Relaxed structures from a DFT study of these cases:
- Cu (Fm-3m)
- pseudomorphic Cu on Pd(100)

They can include metastable forms and reference structures, such as a clean host or a free molecule. Learned potentials proposed many of the starting structures, and made any amorphous part.

Whole layers (CuPd9, net moment 3.3 μB), relaxed in r2SCAN+rVV10 with the first 2 atoms held:
10
Lattice="2.7509 0 0 0 2.7509 0 0 0 37.6" pbc="T T F"
Pd 0 0 2
Pd 1.375 1.375 3.945
Pd 0 0 5.884
Pd 1.375 1.375 7.836
Pd 0 0 9.789
Pd 1.375 1.375 11.741
Pd 0 0 13.685
Pd 1.375 1.375 15.634
Pd 0 0 17.609
Cu 1.375 1.375 19.27

Whole layers (CuPd9), relaxed in PBEsol with the first 2 atoms held:
10
Lattice="2.7403 0 0 0 2.7403 0 0 0 37.4549" pbc="T T F"
Pd 0 0 1.992
Pd 1.37 1.37 3.93
Pd 0 0 5.861
Pd 1.37 1.37 7.798
Pd 0 0 9.734
Pd 1.37 1.37 11.671
Pd 0 0 13.606
Pd 1.37 1.37 15.547
Pd 0 0 17.509
Cu 1.37 1.37 19.175

Whole layers (CuPd9), relaxed in rev-vdW-DF2 with the first 2 atoms held:
10
Lattice="2.769 0 0 0 2.769 0 0 0 37.8474" pbc="T T F"
Pd 0 0 2.013
Pd 1.385 1.385 3.971
Pd 0 0 5.923
Pd 1.385 1.385 7.88
Pd 0 0 9.837
Pd 1.385 1.385 11.794
Pd 0 0 13.748
Pd 1.385 1.385 15.711
Pd 0 0 17.695
Cu 1.385 1.385 19.388

Whole layers (CuPd9, net moment 2.2 μB), relaxed in RPBE with the first 2 atoms held:
10
Lattice="2.8144 0 0 0 2.8144 0 0 0 38.4671" pbc="T T F"
Pd 0 0 2.046
Pd 1.407 1.407 4.036
Pd 0 0 6.018
Pd 1.407 1.407 8.011
Pd 0 0 10.004
Pd 1.407 1.407 11.996
Pd 0 0 13.984
Pd 1.407 1.407 15.98
Pd 0 0 17.998
Cu 1.407 1.407 19.707

Whole layers (Cu2Pd9, net moment 3.3 μB), relaxed in r2SCAN+rVV10 with the first 2 atoms held:
11
Lattice="2.7509 0 0 0 2.7509 0 0 0 37.6" pbc="T T F"
Pd 0 0 2
Pd 1.375 1.375 3.945
Pd 2.75 2.75 5.885
Pd 1.374 1.374 7.837
Pd 2.749 2.749 9.791
Pd 1.373 1.373 11.741
Pd 2.747 2.747 13.684
Pd 1.371 1.371 15.637
Pd 2.746 2.746 17.611
Cu 1.37 1.37 19.341
Cu 2.746 2.746 20.794

Whole layers (Cu2Pd9), relaxed in PBEsol with the first 2 atoms held:
11
Lattice="2.7403 0 0 0 2.7403 0 0 0 37.4549" pbc="T T F"
Pd 0 0 1.992
Pd 1.37 1.37 3.93
Pd 0 0 5.862
Pd 1.37 1.37 7.798
Pd 0 0 9.735
Pd 1.37 1.37 11.671
Pd 0 0 13.605
Pd 1.37 1.37 15.55
Pd 0 0 17.51
Cu 1.37 1.37 19.246
Cu 0 0 20.714

Whole layers (Cu2Pd9), relaxed in rev-vdW-DF2 with the first 2 atoms held:
11
Lattice="2.769 0 0 0 2.769 0 0 0 37.8474" pbc="T T F"
Pd 0 0 2.013
Pd 1.385 1.385 3.971
Pd 0 0 5.923
Pd 1.385 1.385 7.881
Pd 0 0 9.838
Pd 1.385 1.385 11.795
Pd 0 0 13.75
Pd 1.385 1.385 15.717
Pd 0 0 17.699
Cu 1.385 1.385 19.456
Cu 0 0 20.954

Whole layers (Cu2Pd9, net moment 2.2 μB), relaxed in RPBE with the first 2 atoms held:
11
Lattice="2.8144 0 0 0 2.8144 0 0 0 38.4671" pbc="T T F"
Pd 0 0 2.046
Pd 1.407 1.407 4.036
Pd 0 0 6.019
Pd 1.408 1.408 8.012
Pd 0.001 0.001 10.006
Pd 1.408 1.408 11.998
Pd 0.001 0.001 13.985
Pd 1.408 1.408 15.984
Pd 0.001 0.001 18.001
Cu 1.408 1.408 19.786
Cu 0.001 0.001 21.314

Whole layers (Cu3Pd9, net moment 3.2 μB), relaxed in r2SCAN+rVV10 with the first 2 atoms held:
12
Lattice="2.7509 0 0 0 2.7509 0 0 0 37.6" pbc="T T F"
Pd 0 0 2
Pd 1.375 1.375 3.945
Pd 0.001 0.001 5.885
Pd 1.378 1.378 7.838
Pd 0.003 0.003 9.793
Pd 1.379 1.379 11.744
Pd 0.004 0.004 13.688
Pd 1.379 1.379 15.639
Pd 0.004 0.004 17.623
Cu 1.379 1.379 19.313
Cu 0.003 0.003 20.827
Cu 1.378 1.378 22.287

Whole layers (Cu3Pd9), relaxed in PBEsol with the first 2 atoms held:
12
Lattice="2.7403 0 0 0 2.7403 0 0 0 37.4549" pbc="T T F"
Pd 0 0 1.992
Pd 1.37 1.37 3.93
Pd 0 0 5.862
Pd 1.37 1.37 7.798
Pd 0.001 0.001 9.735
Pd 1.371 1.371 11.672
Pd 0.001 0.001 13.607
Pd 1.371 1.371 15.551
Pd 0.001 0.001 17.52
Cu 1.371 1.371 19.221
Cu 0.001 0.001 20.753
Cu 1.371 1.371 22.229

Whole layers (Cu3Pd9), relaxed in rev-vdW-DF2 with the first 2 atoms held:
12
Lattice="2.769 0 0 0 2.769 0 0 0 37.8474" pbc="T T F"
Pd 0 0 2.013
Pd 1.385 1.385 3.971
Pd 0 0 5.923
Pd 1.384 1.384 7.88
Pd 0 0 9.838
Pd 1.384 1.384 11.795
Pd 2.769 2.769 13.75
Pd 1.384 1.384 15.716
Pd 2.769 2.769 17.708
Cu 1.384 1.384 19.428
Cu 2.769 2.769 20.987
Cu 1.384 1.384 22.496

Whole layers (Cu3Pd9, net moment 2.1 μB), relaxed in RPBE with the first 2 atoms held:
12
Lattice="2.8144 0 0 0 2.8144 0 0 0 38.4671" pbc="T T F"
Pd 0 0 2.046
Pd 1.407 1.407 4.036
Pd 2.814 2.814 6.018
Pd 1.406 1.406 8.01
Pd 2.812 2.812 10.003
Pd 1.404 1.404 11.994
Pd 2.811 2.811 13.982
Pd 1.404 1.404 15.98
Pd 2.811 2.811 18.006
Cu 1.404 1.404 19.748
Cu 2.811 2.811 21.343
Cu 1.404 1.404 22.879

Whole layers (CuPd9, net moment 3.1 μB), relaxed in r2SCAN+rVV10 with the first 2 atoms held:
10
Lattice="2.7509 0 0 0 2.7509 0 0 0 37.6" pbc="T T F"
Pd 0 0 2
Pd 1.375 1.375 3.945
Pd 0 0 5.885
Pd 1.375 1.375 7.839
Pd 0 0 9.791
Pd 1.375 1.375 11.739
Pd 0 0 13.686
Pd 1.375 1.375 15.648
Cu 0 0 17.378
Pd 1.375 1.375 19.078

Whole layers (CuPd9), relaxed in PBEsol with the first 2 atoms held:
10
Lattice="2.7403 0 0 0 2.7403 0 0 0 37.4549" pbc="T T F"
Pd 0 0 1.992
Pd 1.37 1.37 3.93
Pd 0 0 5.861
Pd 1.37 1.37 7.797
Pd 0 0 9.732
Pd 1.37 1.37 11.668
Pd 0 0 13.609
Pd 1.37 1.37 15.558
Cu 0 0 17.294
Pd 1.37 1.37 18.992

Whole layers (CuPd9), relaxed in rev-vdW-DF2 with the first 2 atoms held:
10
Lattice="2.769 0 0 0 2.769 0 0 0 37.8474" pbc="T T F"
Pd 0 0 2.013
Pd 1.385 1.385 3.971
Pd 0 0 5.923
Pd 1.385 1.385 7.88
Pd 0 0 9.835
Pd 1.385 1.385 11.792
Pd 0 0 13.754
Pd 1.385 1.385 15.726
Cu 0 0 17.482
Pd 1.385 1.385 19.207

Whole layers (CuPd9, net moment 2 μB), relaxed in RPBE with the first 2 atoms held:
10
Lattice="2.8144 0 0 0 2.8144 0 0 0 38.4671" pbc="T T F"
Pd 0 0 2.046
Pd 1.407 1.407 4.036
Pd 0 0 6.019
Pd 1.407 1.407 8.013
Pd 0 0 10.005
Pd 1.407 1.407 11.995
Pd 0 0 13.989
Pd 1.407 1.407 15.995
Cu 0 0 17.783
Pd 1.407 1.407 19.535
